Relaxed surfaces of KNaLa2V2O8 (P21/m)

Miller indices refer to the conventional cell with roughly a = 7.4 Å, b = 5.8 Å, c = 10.1 Å, beta = 90.5°. A slab's termination, or an adsorbate's site, needn't be the most stable one. Unless it was free, the lattice is the bulk crystal's, which may come from another functional.

A (111) slab (6 K, 12 La, 6 Na, 48 O and 12 V atoms, net moment 12 μB), relaxed in r2SCAN with the first 34 atoms held:
84
Lattice="9.3001 0 0 3.4695 10.9091 0 0 0 28.2803" pbc="T T F"
La 1.684 5.193 11.822
Na 7.36 3.479 11.921
O 4.187 4.894 11.931
O 6.833 0.996 12.249
Na 3.659 2.411 12.259
La 9.336 0.696 12.358
O 8.881 6.227 12.511
O 6.256 7.468 12.841
K 10.159 8.904 12.86
O 9.145 3.013 13.296
O 2.712 6.821 13.522
V 7.588 6.695 13.664
O 3.776 9.592 13.714
V 6.138 1.147 13.874
O 2.432 3.956 13.89
La 6.3 9.686 13.943
O 5.438 2.787 14.032
O 1.909 1.14 14.248
La 4.516 5.15 14.338
V 1.208 2.78 14.406
O 8.384 10.879 14.391
O 7.04 5.243 14.566
V 3.228 8.141 14.616
O 8.104 8.014 14.758
O 7.502 0.913 14.984
K 9.957 5.931 15.421
O 4.56 7.367 15.439
O 11.235 8.608 15.769
La 7.311 3.23 15.922
Na 3.687 1.516 16.021
O 9.814 2.931 16.032
O 6.629 9.942 16.349
Na 9.286 0.447 16.36
La 9.132 9.642 16.458
O 1.035 2.378 8.082
K 4.454 10.481 8.214
O 3.062 8.219 8.421
Na 2.071 6.032 8.478
O 9.887 9.415 8.734
La 3.129 2.546 8.849
O 3.82 4.835 9.116
O 3.823 0.38 9.248
V 11.219 8.739 9.519
V 9.537 3.121 9.578
O 6.444 8.503 9.612
O 9.528 5.027 9.757
La 6.26 0.627 10.053
O 8.307 1.967 10.28
O 5.146 2.742 10.32
La 8.174 6.975 10.313
V 5.032 4.567 10.37
V 6.836 9.979 10.435
O 6.605 5.286 10.495
O 10.753 7.364 10.493
O 11.828 9.992 10.558
O 1.864 2.977 10.746
K 4.366 7.756 11.191
O 8.349 9.535 11.26
O 5.659 10.592 11.644
O 5.157 4.244 16.637
O 2.467 5.3 17.021
K 6.45 7.079 17.09
O 5.482 0.949 17.534
O 8.288 4.844 17.722
V 3.98 4.857 17.845
O 9.363 7.472 17.787
O 4.211 9.549 17.785
V 5.784 10.268 17.91
O 2.2 1.184 17.96
O 8.34 1.96 18.001
La 2.642 7.861 17.967
La 1.087 3.3 18.227
O 10.588 9.808 18.523
V 7.11 0.806 18.702
O 4.372 6.333 18.669
V 8.897 6.096 18.761
O 3.524 3.547 19.032
O 6.996 10 19.164
La 4.217 1.381 19.432
O 10.229 5.421 19.547
Na 8.745 8.804 19.803
O 7.753 6.616 19.859
K 6.361 4.354 20.066
O 6.312 1.548 20.198

A (111) slab (6 K, 12 La, 6 Na, 48 O and 12 V atoms, net moment 12 μB), relaxed in r2SCAN with the first 36 atoms held:
84
Lattice="9.3001 0 0 3.4695 10.9091 0 0 0 29.4812" pbc="T T F"
O 11.235 8.608 12.269
La 7.311 3.23 12.422
Na 3.687 1.516 12.521
O 9.814 2.931 12.532
O 6.629 9.942 12.849
Na 9.286 0.447 12.86
La 9.132 9.642 12.958
O 5.208 4.264 13.111
O 2.583 5.505 13.442
K 6.486 6.941 13.46
O 5.472 1.05 13.896
O 8.338 4.858 14.122
V 3.915 4.732 14.264
O 9.403 7.629 14.314
O 8.059 1.993 14.49
La 2.627 7.722 14.543
V 5.934 10.092 14.475
O 1.765 0.824 14.633
O 11.005 10.086 14.848
La 10.142 3.187 14.938
V 6.835 0.817 15.006
O 4.71 8.916 14.991
O 3.367 3.28 15.167
V 8.855 6.177 15.217
O 4.431 6.051 15.359
O 7.298 9.859 15.585
K 6.284 3.968 16.021
O 10.186 5.404 16.039
O 7.561 6.645 16.37
La 3.638 1.267 16.523
O 6.14 0.968 16.632
Na 3.483 10.462 16.622
O 2.956 7.978 16.95
Na 9.082 9.393 16.96
La 5.459 7.679 17.059
O 1.535 2.301 17.212
K 3.863 7.519 7.843
O 6.692 1.037 8.675
Na 7.607 3.89 9.001
O 8.571 6.065 9.046
La 8.837 0.511 9.322
O 6.048 7.245 9.338
O 9.386 2.79 9.739
O 3.657 9.275 9.797
O 2.867 6.534 10.124
V 7.476 6.691 10.107
V 5.911 1.204 10.22
O 5.799 3.026 10.493
La 6.018 9.508 10.637
O 4.671 0.137 10.848
O 1.413 0.725 10.926
V 1.332 2.56 10.964
La 4.473 5.039 10.978
V 3.112 8.027 11.041
O 2.886 3.319 11.065
O 8.014 8.01 11.127
O 7.041 5.367 11.171
O 7.406 0.909 11.295
K 10.011 5.814 11.687
O 4.621 7.634 11.912
O 8.149 3.275 17.569
K 2.759 5.095 17.795
O 5.364 10 18.186
O 5.728 5.542 18.311
O 4.755 2.899 18.354
V 9.658 2.882 18.44
O 9.883 7.59 18.416
La 8.296 5.87 18.503
V 11.437 8.349 18.517
O 11.357 10.184 18.556
O 8.099 10.772 18.634
La 6.752 1.401 18.845
O 6.971 7.883 18.988
V 6.858 9.705 19.262
V 5.294 4.218 19.375
O 9.903 4.375 19.358
O 9.113 1.634 19.684
O 3.384 8.119 19.743
O 6.722 3.664 20.143
La 3.932 10.398 20.159
O 4.199 4.844 20.435
Na 5.162 7.019 20.48
O 6.077 9.872 20.807
K 8.907 3.39 21.638

A (101) slab (4 K, 8 La, 4 Na, 32 O and 8 V atoms, net moment 8 μB), relaxed in r2SCAN with the first 20 atoms held:
56
Lattice="5.8447 0 0 0 12.3695 0 0 0 26.5743" pbc="T T F"
V 1.461 5.658 11.18
La 4.384 8.583 11.473
La 1.461 2.413 11.571
O 1.461 12.264 12
Na 4.384 11.968 12.086
V 1.461 10.487 12.221
O 1.461 4.738 12.716
K 4.384 4.922 12.929
O 2.988 10.027 13
O 5.779 10.027 13
O 0.065 2.343 13.574
O 2.857 2.343 13.574
K 1.461 7.448 13.645
O 4.384 7.631 13.858
V 4.384 1.882 14.353
Na 1.461 0.401 14.488
O 4.384 0.106 14.575
La 4.384 9.956 15.003
La 1.461 3.786 15.102
V 4.384 6.711 15.394
K 1.461 2.979 7.804
O 0.066 10.419 7.98
O 2.856 10.419 7.98
O 4.384 3.534 8.157
Na 1.461 8.62 8.601
V 4.384 9.91 8.618
O 4.384 8.057 8.976
La 4.384 5.603 9.436
La 1.461 11.707 9.399
V 4.384 2.38 9.495
O 0.052 1.416 9.716
O 2.87 1.416 9.716
O 1.461 4.753 9.664
O 4.384 10.654 10.273
O 1.461 9.575 10.708
O 4.384 3.616 10.785
O 2.995 6.559 11.148
O 5.772 6.559 11.148
O 0.073 5.811 15.426
O 2.85 5.811 15.426
O 1.461 8.753 15.79
O 4.384 2.794 15.867
O 1.461 1.716 16.302
O 4.384 7.616 16.91
O 2.974 10.953 16.859
O 5.793 10.953 16.859
La 1.461 6.767 17.138
V 1.461 9.989 17.079
La 4.384 0.663 17.176
O 1.461 4.312 17.599
V 1.461 2.459 17.956
Na 4.384 3.749 17.973
O 1.461 8.836 18.417
O 2.988 1.95 18.594
O 5.779 1.95 18.594
K 4.384 9.39 18.77

A (110) slab (6 K, 12 La, 6 Na, 48 O and 12 V atoms, net moment 12 μB), relaxed in r2SCAN with the first 30 atoms held:
84
Lattice="9.3001 0 0 -0.2037 9.8409 0 0 0 29.0137" pbc="T T F"
V 0.241 4.027 12.102
V 5.182 5.738 12.366
O 0.758 5.682 12.548
Na 5.409 9.388 12.611
O 3.888 6.644 13.219
O 8.583 8.097 13.191
O 1.798 0.527 13.302
O 4.386 1.631 13.449
La 6.469 2.903 13.359
O 6.513 5.378 13.436
La 1.786 7.871 13.414
O 8.994 3.083 13.528
K 2.61 4.065 14.017
O 7.392 0.628 14.066
V 3.162 0.777 14.408
V 7.888 8.912 14.606
O 3.658 9.061 14.948
K 8.44 5.624 14.996
O 2.056 6.606 15.486
La -0.036 1.818 15.599
O 4.537 4.311 15.578
O 6.664 8.057 15.565
La 4.581 6.786 15.655
O -0.048 9.162 15.712
O 2.467 1.592 15.823
O 7.162 3.045 15.795
Na 5.641 0.301 16.403
O 0.992 4.007 16.466
V 5.868 3.951 16.648
V 1.509 5.662 16.911
O -0.079 4.837 7.545
K 2.694 5.69 7.676
O 6.034 5.911 7.657
V 7.815 5.911 7.721
K 5.5 3.225 7.902
O 5.633 0.536 8.761
O 8.006 7.376 8.79
O 3.15 7.926 8.819
Na 9.091 9.321 8.788
O 8.314 1.533 8.873
La 0.71 3.125 9.023
O 3.006 3.33 8.987
La 5.6 7.987 9.086
O 1.994 0.533 9.455
V 6.955 0.966 9.868
V 2.451 8.916 10.043
O 7.327 9.288 10.626
O 8.605 4.455 10.657
La 3.671 2.166 10.861
O 1.174 8.119 10.906
O 5.88 6.811 11.079
O 3.699 9.344 11.109
O 6.196 1.917 11.155
La 8.3 6.882 11.166
O 1.369 2.868 11.339
Na 9.274 0.613 12.025
O 4.599 4.099 12.042
O 6.451 5.59 16.972
Na 1.776 9.076 16.989
O 0.381 6.821 17.674
La 2.75 2.807 17.848
O 7.351 0.345 17.904
O 5.17 2.877 17.935
O 4.854 7.772 17.859
O 0.576 1.57 18.107
La 7.379 7.522 18.153
O 3.723 0.401 18.388
O 2.445 5.234 18.356
V 8.599 0.772 18.971
V 4.095 8.723 19.146
O 9.056 9.156 19.559
La 5.45 1.701 19.928
O 8.044 6.358 20.026
La 1.04 6.564 19.99
O 2.736 8.156 20.141
Na 1.959 0.368 20.226
O 7.9 1.763 20.195
O 3.044 2.313 20.223
O 5.417 9.153 20.252
K 5.55 6.464 21.112
V 3.235 3.778 21.292
K 8.356 3.999 21.338
O 5.016 3.778 21.357
O 1.829 4.852 21.468
